Relaxed structures from a DFT study of the gas-phase silylation TaF5 + Si2H6 → Ta(SiH3)F4 + SiH3F

They can include metastable forms and fragments. Learned potentials proposed many of the starting structures.

A free molecule (4 F, 3 H, 1 Si and 1 Ta atoms, singlet), relaxed in ωB97X-D3(BJ):
9
pbc="F F F"
Ta -0.181 -1.041 0.563
F -0.902 -0.862 2.265
F 0.385 -2.516 -0.412
F 1.561 -0.705 1.188
F -1.883 -1.087 -0.23
Si 0.179 1.236 -0.679
H 1.354 1.06 -1.573
H -1.004 1.652 -1.472
H 0.492 2.263 0.349
